Relaxed structures: amorphous SiO2/HfO2 with an oxide layer of 50% Al and 50% Ti

Each slab has the added oxide between SiO2 below and HfO2 above. Learned potentials melted, quenched and relaxed it. DFT then relaxed only its middle, for up to 12 steps.

A slab (Al4Hf24O110Si24Ti4), relaxed in r2SCAN:
166
Lattice="10.5 0 0 0 10.5 0 0 0 29" pbc="T T F"
O 0.666 5.363 5.322
O 9.705 2.914 5.404
O 2.442 7.147 5.692
O 10.183 0.298 5.831
O 4.953 0.424 5.763
O 7.594 1.298 5.842
O 0.193 8.203 5.928
O 2.316 9.972 5.929
Si 10.303 4.247 6.138
Si 0.956 6.766 6.146
Si 9.18 1.547 6.181
O 4.221 5.457 6.17
O 5.508 2.968 6.298
Si 6.073 1.426 6.445
O 6.653 5.391 6.436
O 4.506 8.368 6.391
Si 0.749 9.684 6.394
Si 3.874 9.891 6.465
O 9.153 5.271 6.596
Si 3.725 6.947 6.628
Si 5.353 4.503 6.815
Si 7.882 5.614 7.441
O 0.578 3.699 7.459
O 0.909 6.389 7.745
O 9.308 1.839 7.779
O 6.154 0.969 8.011
O 0.769 9.697 8.028
O 3.804 10.355 8.03
O 7.91 7.113 8.092
O 3.369 6.848 8.224
O 5.13 4.514 8.436
Si 10.492 2.656 8.555
O 7.689 4.542 8.662
O 1.204 1.643 8.932
Si 2.011 6.292 8.93
Si 4.909 0.551 8.979
Si 0.75 0.131 9.34
Si 6.302 4.698 9.546
O 4.314 1.883 9.719
Si 7.647 7.173 9.749
O 9.998 3.439 9.833
O 9.722 0.249 9.855
O 6.307 6.259 9.986
O 7.46 8.72 10.005
O 5.344 10.071 10.158
O 1.914 5.619 10.3
O 1.643 10.004 10.509
O 6.057 3.618 10.684
O 8.767 6.63 10.816
Si 6.616 9.629 11.04
Si 4.719 2.736 11.066
O 7.641 0.34 11.421
Si 9.243 0.412 11.402
O 3.552 3.868 11.381
Si 10.014 3.327 11.453
Si 2.249 4.72 11.757
O 0.993 3.753 11.928
O 8.846 4.27 11.933
O 9.735 1.839 11.961
Si 1.21 9.607 12.05
Si 8.507 5.821 12.243
O 1.568 8.048 12.164
O 10.089 9.797 12.217
O 5.023 1.797 12.3
O 6.188 8.868 12.361
O 6.993 5.881 12.71
O 2.305 5.762 12.948
O 2.031 0.023 13.068
O 9.522 6.2 13.473
Si 2.062 7.307 13.534
Al 5.863 1.814 13.857
O 3.484 7.862 14.031
Al 6.597 9.247 13.97
Al 6.447 5.002 14.127
O 6.945 0.448 14.243
O 6.513 3.325 14.196
Ti 2.682 0.826 14.584
O 4.922 5.65 14.656
O 1.036 7.578 14.722
O 4.495 1.179 14.858
O 8.089 8.842 14.894
O 1.654 2.24 14.972
Si 9.341 5.626 15.005
O 9.857 4.125 15.199
O 7.694 5.754 15.27
O 5.628 8.578 15.315
Ti 4.277 7.029 15.487
Ti 7.933 0.021 15.99
O 9.263 1.17 15.964
O 2.696 10.317 16.026
Hf 0.165 2.564 16.187
O 9.883 6.507 16.288
Hf 7.271 7.57 16.296
O 2.694 6.482 16.448
Al 1.056 7.376 16.491
Ti 4.757 0.308 16.635
O 6.484 0.769 16.798
O 5.497 6.768 17.01
O 7.865 9.119 17.475
O 1.055 8.848 17.628
O 0.94 1.406 17.713
O 3.921 1.488 17.662
O 0.573 3.924 17.767
O 4.213 9.415 17.851
O 4.381 4.203 18.004
O 7.842 6.594 18.001
O 7.784 4.097 18.099
Hf 2.332 0.024 18.161
Hf 2.615 5.253 18.215
O 0.88 6.441 18.304
Hf 6.117 5.357 18.427
Hf 9.528 5.415 18.411
O 3.431 6.637 19.219
O 9.411 1.698 19.447
O 6.018 1.696 19.464
Hf 0.7 2.597 19.489
Hf 4.292 2.644 19.461
Hf 0.596 8.123 19.536
Hf 4.491 8.278 19.535
Hf 7.806 8.251 19.472
Hf 7.721 2.674 19.581
O 2.506 1.475 19.721
O 6.079 6.942 19.672
O 9.451 6.888 19.788
O 2.419 4.075 19.874
O 2.463 9.252 19.89
O 9.565 9.365 19.926
O 5.993 4.161 20.045
O 9.655 4.187 19.996
O 6.162 9.406 19.999
O 0.791 2.985 21.633
O 4.293 2.982 21.628
O 7.792 2.986 21.628
O 0.799 8.235 21.615
O 4.293 8.233 21.626
O 7.793 8.236 21.619
O 0.797 0.265 21.812
O 4.298 0.261 21.825
O 7.795 0.263 21.819
O 0.799 5.51 21.817
O 4.296 5.51 21.818
O 7.796 5.513 21.816
Hf 2.547 4.394 22.112
Hf 6.046 4.396 22.107
Hf 9.545 4.398 22.112
Hf 2.546 9.647 22.104
Hf 6.047 9.648 22.109
Hf 9.546 9.65 22.098
Hf 0.795 1.73 23.213
Hf 4.297 1.733 23.213
Hf 7.796 1.734 23.212
Hf 0.799 6.987 23.201
Hf 4.298 6.981 23.208
Hf 7.797 6.986 23.204
O 2.542 0.584 23.632
O 6.049 0.584 23.64
O 9.548 0.586 23.629
O 2.546 3.026 23.588
O 6.044 3.027 23.582
O 9.539 3.03 23.59
O 2.549 5.836 23.633
O 6.047 5.834 23.632
O 9.548 5.841 23.631
O 2.541 8.279 23.578
O 6.049 8.276 23.581
O 9.547 8.281 23.569

A slab (Al4Hf24O110Si24Ti4), relaxed in r2SCAN:
166
Lattice="10.5 0 0 0 10.5 0 0 0 29" pbc="T T F"
O 6.724 8.22 5.236
O 9.567 7.525 5.257
O 1.742 6.793 5.713
O 4.538 7.1 5.757
Si 8.147 7.855 6.025
Si 0.199 6.823 6.235
Si 5.357 8.448 6.174
O 7.968 3.675 6.406
O 10.166 5.298 6.485
Si 3.17 6.574 6.485
O 4.016 9.436 6.516
O 6.979 1.038 6.698
O 5.403 3.307 6.686
O 3.407 5.007 6.737
O 8.493 9.266 6.807
O 7.877 6.436 6.87
Si 6.842 2.643 7.034
Si 8.683 5.002 7.091
O 6.141 8.973 7.531
Si 7.304 10.127 7.519
O 0.11 7.643 7.637
Si 4.506 4.257 7.652
O 3.148 7.397 7.89
Si 3.329 9.028 7.965
O 1.824 9.548 8.214
O 6.963 2.756 8.643
O 5.345 5.358 8.566
O 3.683 3.305 8.664
O 8.854 4.557 8.665
Si 0.592 8.653 8.801
O 7.638 0.006 9.045
O 9.391 1.949 9.291
O 4.172 9.455 9.28
O 10.077 9.801 9.284
Si 8.31 3.18 9.445
Si 9.053 0.416 9.743
Si 5.625 5.809 10.095
O 5.506 7.418 10.143
Si 3.352 3.827 10.153
O 1.894 4.561 10.153
O 0.851 7.872 10.21
O 7.187 5.612 10.521
Si 4.702 8.727 10.641
O 4.486 4.838 10.795
O 3.197 2.464 11.008
O 7.672 3.102 10.968
O 9.776 4.668 10.958
O 9.082 0.421 11.342
Si 0.852 4.713 11.386
Si 8.527 5.644 11.426
O 5.527 9.881 11.463
O 9.164 7.106 11.557
Si 0.279 7.501 11.709
O 3.744 8.019 11.803
O 1.074 6.128 12.102
Si 2.374 2.403 12.381
O 1.136 3.464 12.386
O 1.749 0.935 12.62
Si 7.484 3.296 12.567
O 8.061 4.871 12.839
Si 8.719 0.564 12.889
O 5.57 6.246 12.936
O 0.419 8.531 12.904
Si 5.953 10.004 13.039
Si 4.478 7.426 13.147
O 8.309 2.094 13.248
O 7.561 9.986 13.158
O 6.091 3.47 13.353
O 3.389 2.842 13.536
O 5.295 8.717 13.768
O 9.957 0.26 13.868
O 5.471 0.761 13.95
Si 1.041 0.428 13.976
Ti 6.523 5.382 14.38
O 3.549 7.029 14.438
Al 0.343 8.265 14.687
O 1.813 9.653 14.66
Ti 4.676 2.841 14.783
O 10.182 6.689 14.782
O 1.369 1.468 15.205
O 5.486 4.414 15.498
O 6.208 6.856 15.474
O 7.999 4.768 15.558
O 3.87 1.311 15.782
Al 9.641 5.462 15.796
Ti 5.58 0.392 15.887
Al 1.635 3.056 15.884
O 3.25 3.767 15.897
Ti 4.566 7.444 15.916
Al 2.614 0.081 16.006
O 0.284 4.125 15.98
O 6.278 2.125 16.145
O 6.905 9.733 16.095
O 10.469 8.961 16.249
O 4.036 9.299 16.305
Hf 7.068 3.687 17.104
O 4.091 6.513 17.385
O 9.431 5.715 17.597
O 2.097 0.181 17.713
O 1.722 2.805 17.674
O 8.921 3.082 17.789
O 5.377 0.279 17.929
O 9.003 0.281 17.948
Hf 3.542 4.32 17.856
O 1.828 5.364 17.993
Hf 7.267 9.603 18.048
O 5.591 4.654 18.095
O 2.027 8.282 18.076
Hf 0.108 9.248 18.148
Hf 0.16 4.093 18.186
O 5.789 8.224 18.443
O 8.64 8.25 18.386
Hf 3.8 9.206 18.459
O 6.959 2.597 19.043
O 3.769 2.644 19.109
Hf 1.881 1.466 19.317
Hf 8.858 1.644 19.345
Hf 5.343 6.427 19.324
Hf 9.058 6.593 19.394
Hf 1.978 6.782 19.433
Hf 5.38 1.529 19.5
O 0.168 2.615 19.636
O 0.206 7.801 19.645
O 0.344 0.104 19.811
O 3.657 5.29 19.841
O 7.225 5.782 19.844
O 3.631 0.148 19.904
O 7.175 0.158 19.882
O 0.117 5.282 19.905
O 3.745 7.796 19.86
O 1.933 1.296 21.535
O 5.445 1.297 21.532
O 8.938 1.303 21.532
O 1.942 6.545 21.527
O 5.436 6.548 21.53
O 8.937 6.551 21.527
O 1.939 4.016 21.724
O 5.438 4.018 21.72
O 8.938 4.023 21.727
O 1.936 9.268 21.725
O 5.437 9.27 21.729
O 8.937 9.273 21.724
Hf 0.189 5.135 22.01
Hf 3.688 5.134 22.011
Hf 7.187 5.137 22.01
Hf 0.187 10.388 22.016
Hf 3.687 10.383 22.015
Hf 7.187 10.389 22.017
Hf 1.937 2.549 23.118
Hf 5.439 2.551 23.114
Hf 8.938 2.55 23.119
Hf 1.936 7.796 23.113
Hf 5.436 7.797 23.116
Hf 8.936 7.801 23.112
O 0.185 1.255 23.493
O 3.69 1.254 23.485
O 7.191 1.256 23.493
O 0.189 3.698 23.542
O 3.688 3.696 23.541
O 7.185 3.699 23.539
O 0.19 6.504 23.482
O 3.688 6.502 23.485
O 7.186 6.505 23.485
O 0.185 8.946 23.541
O 3.684 8.944 23.544
O 7.187 8.947 23.542

A slab (Al4Hf24O110Si24Ti4), relaxed in r2SCAN:
166
Lattice="10.5 0 0 0 10.5 0 0 0 29" pbc="T T F"
O 8.241 4.316 5.309
O 5.349 4.508 5.442
O 0.232 5.026 5.429
O 10.277 2.437 5.831
O 2.716 5.594 5.843
O 0.695 7.567 5.899
Si 9.689 3.949 6.015
Si 6.854 4.629 6.124
O 0.072 10.287 6.077
Si 1.188 6.043 6.246
O 8.18 1.117 6.271
O 2.595 9.152 6.258
Si 3.985 4.705 6.368
O 5.634 1.477 6.491
Si 9.772 1.103 6.629
O 3.477 3.138 6.606
O 6.851 6.189 6.634
Si 0.996 9.025 6.566
O 5.046 8.304 7.071
Si 7.044 1.832 7.186
Si 4.295 1.884 7.303
O 6.988 3.467 7.276
Si 3.743 9.258 7.407
O 3.729 0.395 7.621
O 9.613 4.097 7.642
O 4.532 5.652 7.618
Si 5.669 6.847 7.573
O 0.929 5.877 7.857
O 0.747 9.041 8.176
O 9.845 1.242 8.281
O 7.288 1.22 8.682
O 4.702 2.615 8.688
Si 10.188 5.199 8.681
O 3.22 8.6 8.8
O 8.946 6.193 8.965
O 6.398 7.083 8.998
Si 8.712 0.901 9.357
Si 1.702 8.932 9.498
O 8.548 9.819 9.651
O 2.725 3.969 9.921
Si 7.677 6.539 9.871
Si 4.051 3.042 10.08
O 0.2 4.572 10.068
O 1.752 10.395 10.213
O 0.962 7.966 10.579
O 3.61 1.669 10.804
O 9.021 1.657 10.759
O 5.141 3.894 10.849
Si 1.421 3.888 10.88
O 7.264 5.346 10.852
O 8.436 7.7 10.884
O 6.167 8.878 10.901
Si 7.693 9.228 10.887
O 1.111 2.314 11.131
Si 2.159 1.072 11.232
Si 5.899 5.015 11.706
Al 10.166 7.595 11.7
O 5.142 6.369 12.003
O 8.015 10.227 12.126
Si 8.781 1.146 12.277
O 1.735 4.576 12.333
Al 5.603 8.002 12.34
O 10.157 6.05 12.444
O 2.299 0.582 12.759
O 4.348 8.999 12.906
O 5.255 1.597 13.04
O 7.847 2.179 13.059
O 6.24 4.207 13.079
O 9.713 8.507 13.142
O 10.067 0.922 13.276
Si 0.735 5.352 13.378
O 7.015 7.975 13.424
Si 6.364 2.65 13.473
Hf 3.991 0.17 13.668
Si 8.401 8.382 14.057
O 10.439 4.1 14.187
O 1.463 6.396 14.428
O 8.361 9.895 14.863
Ti 10.148 0.433 15.01
O 6.371 2.706 15.138
O 8.631 7.447 15.418
O 3.181 9.261 15.391
O 5.596 10.47 15.36
O 3.423 1.329 15.495
O 4.021 4.037 15.483
O 8.865 1.679 15.747
Ti 10.088 3.377 15.774
O 6.41 5.332 15.797
Hf 1.893 7.8 15.812
O 0.291 9.281 15.76
Ti 7.223 0.454 15.93
Si 5.598 3.962 15.907
O 0.803 1.705 15.985
Ti 2.679 2.915 16.029
Al 7.898 6.035 16.239
O 1.21 4.239 16.403
Al 4.076 10.401 16.406
O 9.115 4.771 16.567
O 0.396 7.139 17.295
O 3.041 7.111 17.28
Hf 9.416 8.498 17.264
O 5.58 3.407 17.424
O 7.447 9.947 17.38
O 2.834 2.63 17.771
O 8.135 6.903 17.768
O 4.698 0.046 17.98
Hf 0.301 5.252 18
O 2.014 10.203 17.991
O 9.71 10.407 17.961
O 10.256 3.099 18.083
Hf 0.669 1.171 18.195
O 5.603 6.687 18.793
O 1.977 5.152 19.078
Hf 3.717 6.716 19.068
O 7.256 1.837 19.239
Hf 5.795 3.254 19.292
Hf 8.076 10.306 19.424
Hf 3.382 10.453 19.38
Hf 8.803 3.244 19.519
O 9.205 8.482 19.462
Hf 2.674 3.334 19.638
O 7.242 4.586 19.551
Hf 7.359 7.046 19.607
O 9.833 5.014 19.844
O 1.783 1.546 19.855
O 4.343 4.678 19.912
O 3.842 8.54 19.92
O 6.77 8.886 19.933
O 9.652 1.417 19.997
O 4.388 1.833 19.981
O 3.165 3.291 21.597
O 8.414 3.285 21.597
O 3.164 6.786 21.596
O 8.413 6.789 21.596
O 3.163 10.285 21.595
O 8.413 10.287 21.598
O 0.444 3.286 21.793
O 5.693 3.286 21.795
O 0.442 6.782 21.794
O 5.692 6.788 21.792
O 0.44 10.285 21.793
O 5.693 10.287 21.794
Hf 4.581 1.536 22.078
Hf 9.829 1.536 22.079
Hf 4.579 5.037 22.08
Hf 9.829 5.034 22.08
Hf 4.579 8.537 22.079
Hf 9.828 8.533 22.079
Hf 1.917 3.285 23.183
Hf 7.166 3.286 23.184
Hf 1.916 6.783 23.183
Hf 7.165 6.787 23.182
Hf 1.915 10.284 23.18
Hf 7.167 10.286 23.184
O 3.213 1.538 23.548
O 0.771 1.536 23.606
O 6.021 1.536 23.608
O 8.463 1.539 23.555
O 0.77 5.034 23.609
O 3.212 5.039 23.555
O 6.019 5.038 23.607
O 8.46 5.037 23.552
O 0.772 8.534 23.603
O 3.213 8.536 23.554
O 6.022 8.539 23.606
O 8.464 8.536 23.555

A slab (Al4Hf24O110Si24Ti4), relaxed in r2SCAN:
166
Lattice="10.5 0 0 0 10.5 0 0 0 29" pbc="T T F"
O 6.974 1.133 5.385
O 1.548 0.157 5.609
O 4.211 0.313 5.566
O 9.504 0.503 5.575
O 8.792 3.213 5.575
Si 8.408 1.641 5.973
O 10.424 8.464 6.103
Si 5.689 0.572 6.236
O 9.564 5.928 6.223
Si 2.854 0.858 6.281
Si 0.152 10.073 6.268
O 3.076 2.492 6.356
Si 8.686 4.574 6.52
O 7.142 5.053 6.502
O 6.045 9.573 6.73
Si 9.586 7.378 7
O 4.683 4.481 7.118
O 8.088 7.968 7.099
O 5.433 1.809 7.272
Si 4.251 2.934 7.418
O 8.391 1.663 7.608
Si 5.97 5.375 7.565
O 5.741 6.997 7.644
Si 6.633 8.383 7.643
O 2.651 0.529 7.891
O 0.504 2.255 7.946
O 0.215 10.229 7.904
O 9.149 4.119 8.014
Si 9.465 2.589 8.41
Si 1.196 0.878 8.525
O 10.138 7.206 8.533
O 3.826 2.789 8.957
O 6.43 4.784 9.001
O 6.766 9.087 9.085
O 1.911 7.935 9.802
O 9.344 2.379 10.02
Si 0.353 7.425 9.984
O 0.773 0.703 10.098
O 8.409 0.075 10.377
Si 3.689 3.414 10.438
Si 6.923 9.975 10.403
O 3.455 10.088 10.372
O 5.828 0.685 10.526
O 2.388 4.339 10.56
Si 6.309 4.956 10.597
Si 9.734 0.946 10.7
O 0.391 5.962 10.739
O 6.493 6.536 10.755
Si 2.865 8.664 10.915
O 4.862 4.369 10.973
O 10.108 8.443 10.99
Si 4.348 0.625 11.219
O 4.187 7.758 11.157
O 3.651 2.083 11.34
O 7.3 4.156 11.634
Si 1.311 4.954 11.572
O 6.58 8.98 11.647
Si 5.71 7.607 11.674
O 0.523 3.631 12.118
O 1.999 8.978 12.227
O 10.02 0.56 12.264
Al 0.327 9.387 12.268
O 4.445 0.189 12.792
Si 7.378 3.383 13.047
O 1.895 5.653 12.95
O 5.698 6.908 13.097
O 8.884 2.732 13.21
O 6.483 2.057 13.251
Si 10.329 3.398 13.537
O 10.403 9.381 13.974
Ti 5.002 1.321 14.066
O 3.967 2.76 14.344
O 10.352 4.832 14.343
O 7.26 4.314 14.382
Hf 9.232 0.556 14.498
O 0.448 2.26 14.542
Si 1.359 5.543 14.491
Si 5.343 7.016 14.655
O 4.425 8.273 14.938
O 7.886 9.759 14.892
O 4.597 5.547 14.959
O 1.576 6.888 15.339
O 2.075 4.321 15.357
O 6.698 7.052 15.476
O 5.216 0.376 15.647
Ti 4.061 4.052 15.681
Hf 0.697 8.749 15.674
O 8.407 2.181 15.84
Al 7.854 8.257 15.834
O 2.288 9.8 15.848
O 9.458 7.505 15.947
Al 1.274 2.827 15.997
Ti 7.425 3.725 16.095
Al 3.931 9.393 16.149
O 10.121 0.162 16.308
O 5.67 3.135 16.364
O 2.742 2.231 16.741
O 8.117 4.987 17.321
O 3.668 4.986 17.441
O 7.575 0.09 17.54
Hf 5.89 1.149 17.504
O 0.271 2.804 17.467
O 3.799 8.034 17.541
O 0.633 5.495 17.667
O 7.769 8.016 17.668
O 0.725 8.063 17.731
O 4.121 10.498 17.708
Hf 9.183 1.409 17.782
Hf 9.41 6.702 17.857
Hf 2.36 6.584 17.973
O 7.392 2.541 18.153
Ti 2.935 1.428 18.339
O 4.594 2.27 18.779
O 2.143 0.005 19.238
Hf 0.565 4.062 19.188
Hf 4.263 9.057 19.247
Hf 7.571 9.253 19.191
O 9.514 10.44 19.172
Hf 4.055 4.173 19.265
Hf 7.779 4.159 19.271
Hf 0.61 9.238 19.356
O 5.897 10.46 19.351
O 5.907 4.729 19.509
O 9.422 5.286 19.526
O 2.272 2.701 19.626
O 2.324 5.278 19.571
O 9.429 2.676 19.664
O 2.407 7.879 19.716
O 5.872 7.946 19.737
O 9.403 7.888 19.677
O 0.618 3.753 21.371
O 4.111 3.753 21.368
O 7.622 3.751 21.371
O 0.617 9.002 21.364
O 4.114 9.001 21.363
O 7.622 9.001 21.365
O 0.615 1.225 21.565
O 4.113 1.224 21.563
O 7.619 1.224 21.56
O 0.614 6.472 21.564
O 4.117 6.473 21.563
O 7.615 6.472 21.559
Hf 5.866 2.338 21.847
Hf 2.364 7.587 21.845
Hf 5.867 7.588 21.848
Hf 9.366 7.59 21.846
Hf 2.364 2.34 21.854
Hf 9.367 2.342 21.852
Hf 4.114 10.249 22.95
Hf 7.617 10.253 22.95
Hf 0.615 5.002 22.957
Hf 4.114 5.002 22.955
Hf 7.615 5.004 22.954
Hf 0.615 10.249 22.951
O 2.367 3.706 23.331
O 5.862 3.707 23.319
O 9.37 3.707 23.329
O 2.368 8.953 23.32
O 5.867 8.956 23.318
O 9.368 8.956 23.321
O 2.364 0.895 23.381
O 5.866 0.897 23.372
O 9.365 0.899 23.379
O 2.364 6.149 23.378
O 5.867 6.149 23.381
O 9.361 6.151 23.378

A slab (Al4Hf24O110Si24Ti4), relaxed in r2SCAN:
166
Lattice="10.5 0 0 0 10.5 0 0 0 29" pbc="T T F"
O 3.003 5.303 5.308
O 2.218 7.992 5.342
O 0.328 6.162 5.541
O 0.389 10.054 5.578
Si 1.937 6.441 5.846
O 3.007 0.001 5.871
O 3.948 2.685 5.862
O 8.006 0.011 5.999
O 5.602 4.932 6.088
O 9.13 8.247 6.067
Si 1.809 9.397 6.104
Si 4.059 4.326 6.154
O 8.254 5.712 6.306
Si 9.542 6.713 6.419
Si 9.46 9.825 6.362
Si 3.913 1.186 6.581
O 5.473 0.71 6.737
Si 6.841 5.403 7.086
Si 6.946 0.243 7.243
O 2.064 6.485 7.471
O 3.537 4.511 7.635
O 1.465 8.93 7.666
O 6.519 6.773 7.909
O 10.076 6.903 7.946
O 9.767 10.467 7.852
O 3.166 1.264 8.026
O 7.048 4.171 8.141
O 6.835 9.361 8.113
O 7.665 1.368 8.194
Si 1.074 7.456 8.307
O 5.286 2.735 8.753
Si 9.141 1.09 8.868
Si 6.793 7.977 8.968
O 10.055 2.446 9.104
Si 6.858 2.904 9.1
Si 4.228 3.983 9.06
Si 3.121 1.51 9.616
O 8.108 7.736 9.823
O 1.21 7.022 9.868
O 5.39 8.329 9.85
O 3.251 3.106 9.972
O 4.878 5.101 10.031
O 9.207 0.215 10.235
O 4.228 0.449 10.162
O 1.608 1.444 10.194
Si 0.485 2.661 10.425
O 7.583 2.654 10.413
O 0.706 4.26 10.427
Si 4.801 9.553 10.802
Si 0.705 5.831 10.936
O 6.969 5.966 11.323
O 9.664 6.225 11.335
Si 8.236 6.951 11.253
Si 5.448 5.442 11.548
O 3.435 9.105 11.627
O 6.171 9.966 11.598
Si 9.9 0.448 11.692
O 10.3 2.038 11.789
O 0.72 10.005 11.948
O 1.729 5.831 12.139
O 4.51 6.484 12.333
O 8.028 8.104 12.369
O 5.609 4.112 12.48
Si 2.16 9.556 12.596
Si 7.398 9.577 12.587
O 8.674 0.085 12.704
Al 2.908 6.682 13.034
O 1.899 8.175 13.428
O 2.704 0.178 13.629
O 8.037 3.709 13.691
Si 6.414 3.856 13.864
O 6.652 9.601 14.008
O 5.864 2.568 14.651
O 3.167 6.455 14.763
O 6.147 5.148 14.898
Ti 9.154 3.033 14.976
O 0.189 6.05 15.075
O 10.133 8.908 15.112
O 0.601 0.85 15.286
Al 4.785 6.237 15.343
Ti 2.319 0.512 15.396
O 8.508 1.432 15.354
Hf 1.105 7.687 15.453
Si 6.248 9.319 15.492
O 3.267 2.127 15.714
O 0.421 3.405 15.662
O 5.332 7.961 15.726
Ti 9.526 10.44 15.845
Al 5.027 1.83 15.95
O 2.53 9.247 16.1
O 5.153 10.464 16.07
O 8.543 4.157 16.308
O 7.585 9.314 16.413
Hf 10.377 5.165 16.804
O 4.662 5.337 16.858
Ti 1.685 2.868 17.047
Hf 6.634 4.465 17.167
O 1.851 4.784 17.268
O 5.684 2.552 17.424
O 0.159 7.177 17.417
Hf 4.098 8.904 17.358
O 9.816 0.109 17.59
O 2.138 1.054 17.558
O 7.279 6.207 17.754
O 3.102 7.278 17.956
O 0.172 2.781 18.205
Al 7.27 9.264 18.166
O 6.669 0.31 18.511
Hf 3.568 5.165 18.495
O 5.816 8.284 18.464
O 2.984 3.195 18.695
O 7.775 3.479 18.807
O 9.896 5.151 18.878
O 3.392 9.738 19.033
O 5.539 4.684 19.056
O 8.621 8.831 19.198
Hf 6.426 1.977 19.325
Hf 2.824 1.314 19.402
Hf 9.941 7.153 19.36
Hf 6.335 6.552 19.464
Hf 9.905 10.431 19.509
O 0.731 8.909 19.64
Hf 9.534 3.349 19.653
Hf 2.543 8.016 19.804
O 8.44 1.365 20.122
O 1.266 6.465 20.137
O 4.252 6.56 20.084
O 0.983 1.122 20.193
O 4.671 1.39 20.169
O 8.155 6.422 20.235
O 2.857 2.554 21.805
O 6.354 2.555 21.801
O 9.855 2.556 21.802
O 2.857 7.802 21.788
O 6.361 7.805 21.787
O 9.864 7.802 21.786
O 2.859 0.027 21.992
O 6.357 0.028 21.996
O 9.86 0.028 21.99
O 2.861 5.272 21.988
O 6.359 5.275 21.98
O 9.859 5.274 21.986
Hf 1.109 1.143 22.284
Hf 4.608 1.144 22.288
Hf 8.11 1.144 22.285
Hf 1.111 6.389 22.268
Hf 4.609 6.391 22.267
Hf 8.11 6.393 22.266
Hf 2.859 3.807 23.386
Hf 6.358 3.81 23.381
Hf 9.857 3.808 23.384
Hf 2.858 9.05 23.376
Hf 6.359 9.053 23.378
Hf 9.861 9.051 23.373
O 1.109 7.753 23.744
O 4.612 7.759 23.739
O 8.112 7.76 23.739
O 1.104 2.509 23.758
O 4.61 2.512 23.762
O 8.107 2.514 23.757
O 1.109 4.952 23.802
O 4.61 4.956 23.802
O 8.106 4.958 23.8
O 1.109 10.196 23.805
O 4.606 10.199 23.811
O 8.112 10.2 23.806
